Relaxed structures: Fm-3m CaS(100) on Fm-3m Ba2MgWO6(100)

2 cells of CaS(100) on 1 of Ba2MgWO6(100), with [010] along [011]; the film is strained by +0.5% and +0.5% in the plane and +0.1% along its normal. The learned potential PET-MAD placed the film on the substrate, for up to three pairs of terminations. DFT then relaxed up to 6 Å on each side of the interface, with the rest of the substrate held and the rest of the film rigid, and the same atoms of each slab alone.

The interface (10 Ba, 14 Ca, 5 Mg, 30 O, 14 S and 5 W atoms), relaxed in r2SCAN+rVV10:
78
Lattice="5.7104 0 0 0 5.7104 0 0 0 51.2" pbc="T T F"
O 5.702 5.709 6.778
Ba 2.865 0.004 6.962
Ba 0.002 2.854 6.961
O 2.856 2.852 6.991
Mg 0 0 8.822
O 1.496 1.495 8.916
O 4.215 1.493 8.918
W 2.856 2.856 8.921
O 1.496 4.214 8.915
O 4.217 4.213 8.914
Ba 2.857 0.002 10.949
Ba 0 2.856 10.949
O 2.856 2.855 10.853
O 0.001 5.708 11.041
W 0 0 12.963
O 1.365 1.365 12.963
O 4.346 1.365 12.963
Mg 2.855 2.855 12.963
O 1.365 4.346 12.963
O 4.346 4.346 12.963
O 0 0 14.894
Ba 2.855 0 14.982
Ba 0 2.855 14.982
O 2.855 2.855 15.071
Mg 0 0 17.001
O 1.49 1.49 17.001
O 4.22 1.49 17.001
W 2.855 2.855 17.001
O 1.49 4.22 17.001
O 4.22 4.22 17.001
O 2.855 2.855 18.931
Ba 2.855 0 19.02
Ba 0 2.855 19.02
O 0 0 19.109
W 0 0 21.04
O 1.367 1.358 21.04
O 4.352 1.367 21.04
Mg 2.855 2.855 21.029
O 1.358 4.343 21.04
O 4.343 4.352 21.04
O 0 0 22.973
Ba 2.856 0 23.076
Ba 0 2.856 23.076
O 2.855 2.855 23.133
W 2.855 2.856 25.041
Mg 0 0.001 25.078
O 4.145 1.446 25.084
O 1.446 1.565 25.085
O 4.265 4.145 25.083
O 1.565 4.264 25.084
Ca 2.856 0.003 27.163
Ca 0.002 2.856 27.16
S 0.001 0.001 27.531
S 2.857 2.857 27.523
Ca 0.002 0.001 30.249
S 2.857 0.002 30.178
S 0.002 2.857 30.178
Ca 2.857 2.857 30.284
S 0.002 0.002 33.053
Ca 2.857 0.002 33.053
Ca 0.002 2.857 33.053
S 2.857 2.857 33.053
Ca 0.002 0.002 35.898
S 2.857 0.002 35.898
S 0.002 2.857 35.898
Ca 2.857 2.857 35.898
S 0.002 0.002 38.742
Ca 2.857 0.002 38.742
Ca 0.002 2.857 38.742
S 2.857 2.857 38.742
Ca 0.006 0.002 41.596
S 2.859 0.002 41.561
S 0.004 2.857 41.561
Ca 2.861 2.857 41.596
Ca 2.862 0.001 44.348
Ca 0.006 2.856 44.348
S 0.006 0.002 44.431
S 2.861 2.857 44.431

The strained slab of Fm-3m CaS(100) alone (14 Ca and 14 S atoms), relaxed in r2SCAN+rVV10:
28
Lattice="5.7104 0 0 0 5.7104 0 0 0 30.24" pbc="T T F"
S 0.006 0.004 6.587
S 2.862 2.859 6.586
Ca 2.862 0.002 6.671
Ca 0.007 2.857 6.671
Ca 0.005 0.002 9.423
Ca 2.861 2.857 9.423
S 2.86 0.003 9.455
S 0.005 2.859 9.455
S 0.003 0.003 12.276
Ca 2.859 0.003 12.276
Ca 0.003 2.859 12.276
S 2.859 2.859 12.276
Ca 0.003 0.003 15.121
S 2.859 0.003 15.121
S 0.003 2.859 15.121
Ca 2.859 2.859 15.121
S 0.003 0.003 17.965
Ca 2.859 0.003 17.965
Ca 0.003 2.859 17.965
S 2.859 2.859 17.965
Ca 0.007 0.004 20.818
S 2.86 0.004 20.784
S 0.005 2.859 20.784
Ca 2.863 2.859 20.818
Ca 2.863 0.003 23.571
Ca 0.008 2.858 23.571
S 0.008 0.004 23.654
S 2.863 2.859 23.654

The interface (10 Ba, 14 Ca, 5 Mg, 30 O, 14 S and 5 W atoms), relaxed in r2SCAN+rVV10:
78
Lattice="5.7104 0 0 0 5.7104 0 0 0 51.2" pbc="T T F"
O 1.333 1.329 6.581
O 4.382 1.331 6.588
Mg 2.857 2.856 6.6
O 1.334 4.377 6.587
O 4.381 4.378 6.586
W 0.002 5.709 6.762
Ba 2.858 0.002 8.542
Ba 0.002 2.855 8.544
O 0.004 5.709 8.592
O 2.855 2.853 8.684
O 1.493 1.492 10.626
O 4.216 1.49 10.626
W 2.855 2.855 10.619
O 1.493 4.217 10.626
O 4.219 4.215 10.624
Mg 5.71 5.71 10.674
Ba 2.855 0 12.644
Ba 0 2.855 12.644
O 2.855 2.855 12.555
O 0 0 12.733
W 0 0 14.663
O 1.365 1.365 14.663
O 4.346 1.365 14.663
Mg 2.855 2.855 14.663
O 1.365 4.346 14.663
O 4.346 4.346 14.663
O 0 0 16.593
Ba 2.855 0 16.682
Ba 0 2.855 16.682
O 2.855 2.855 16.77
Mg 0 0 18.701
O 1.49 1.49 18.701
O 4.22 1.49 18.701
W 2.855 2.855 18.701
O 1.49 4.22 18.701
O 4.22 4.22 18.701
O 2.855 2.855 20.626
Ba 2.855 0 20.706
Ba 0 2.855 20.706
O 0 0 20.816
W 0 0 22.743
O 1.362 1.362 22.739
O 4.348 1.362 22.739
O 1.362 4.348 22.739
O 4.348 4.348 22.739
Mg 2.855 2.855 22.851
Ba 2.855 0 24.648
Ba 0 2.855 24.648
O 0 0 24.69
O 2.855 2.855 25.005
Ca 2.855 2.855 27.351
Ca 0 0 27.676
S 2.855 0 27.661
S 0 2.855 27.661
S -0.001 0 30.445
S 2.855 2.855 30.422
Ca 2.855 0 30.464
Ca -0.001 2.855 30.464
Ca -0.001 0 33.28
S 2.855 0 33.28
S -0.001 2.855 33.28
Ca 2.855 2.855 33.28
S -0.001 0 36.125
Ca 2.855 0 36.125
Ca -0.001 2.855 36.125
S 2.855 2.855 36.125
Ca -0.001 0 38.969
S 2.855 0 38.969
S -0.001 2.855 38.969
Ca 2.855 2.855 38.969
S 0.001 0 41.788
Ca 2.859 0 41.822
Ca 0.004 2.855 41.822
S 2.857 2.856 41.788
Ca 2.859 2.854 44.575
Ca 0.004 5.709 44.575
S 2.859 0 44.658
S 0.004 2.856 44.658

The interface (10 Ba, 14 Ca, 5 Mg, 30 O, 14 S and 5 W atoms), relaxed in r2SCAN+rVV10:
78
Lattice="5.7104 0 0 0 5.7104 0 0 0 53.76" pbc="T T F"
O 2.858 2.857 6.937
Ba 5.708 2.857 7.071
O 1.432 1.504 8.827
O 4.282 1.503 8.829
W 2.856 2.855 8.762
O 1.432 4.206 8.829
O 4.281 4.206 8.828
Mg 0.001 0 9.056
Ba 2.855 0 10.826
O 2.857 2.855 10.751
Ba 0 2.856 10.913
O 0 5.708 11.016
W 0 0 12.931
O 1.365 1.365 12.931
O 4.346 1.365 12.931
Mg 2.855 2.855 12.931
O 1.365 4.346 12.931
O 4.346 4.346 12.931
O 0 0 14.861
Ba 2.855 0 14.95
Ba 0 2.855 14.95
O 2.855 2.855 15.039
Mg 0 0 16.969
O 1.49 1.49 16.969
O 4.22 1.49 16.969
W 2.855 2.855 16.969
O 1.49 4.22 16.969
O 4.22 4.22 16.969
O 2.855 2.855 18.899
Ba 2.855 0 18.988
Ba 0 2.855 18.988
O 0 0 19.077
W 0 0 21.007
O 1.365 1.365 21.007
O 4.346 1.365 21.007
Mg 2.855 2.855 21.007
O 1.365 4.346 21.007
O 4.346 4.346 21.007
O 0 0 22.926
Ba 5.71 2.855 23.016
Ba 2.855 0 23.121
O 2.855 2.855 23.193
Mg 0 0 24.881
O 1.448 1.502 25.094
O 4.26 1.502 25.094
O 1.449 4.208 25.093
O 4.261 4.207 25.093
W 2.854 2.855 25.16
Ba 5.709 2.855 26.819
O 2.854 2.856 27.047
Ca 2.853 2.853 29.465
S 2.852 5.708 29.692
S 5.708 2.853 29.854
Ca 5.707 5.708 29.999
S 2.852 2.853 32.581
Ca 2.852 5.708 32.583
Ca 5.707 2.853 32.662
S 5.707 5.709 32.67
Ca 2.851 2.853 35.459
S 5.707 2.853 35.459
S 2.851 5.708 35.459
Ca 5.707 5.708 35.459
S 2.851 2.853 38.304
Ca 5.707 2.853 38.304
Ca 2.851 5.708 38.304
S 5.707 5.708 38.304
Ca 2.851 2.853 41.148
S 5.707 2.853 41.148
S 2.851 5.708 41.148
Ca 5.707 5.708 41.148
Ca 0 2.854 44.001
S 2.853 2.854 43.967
Ca 2.856 5.709 44.001
S 5.708 5.709 43.967
S 0.001 2.854 46.837
Ca 2.856 2.852 46.754
Ca 0.001 5.707 46.754
S 2.856 5.709 46.837
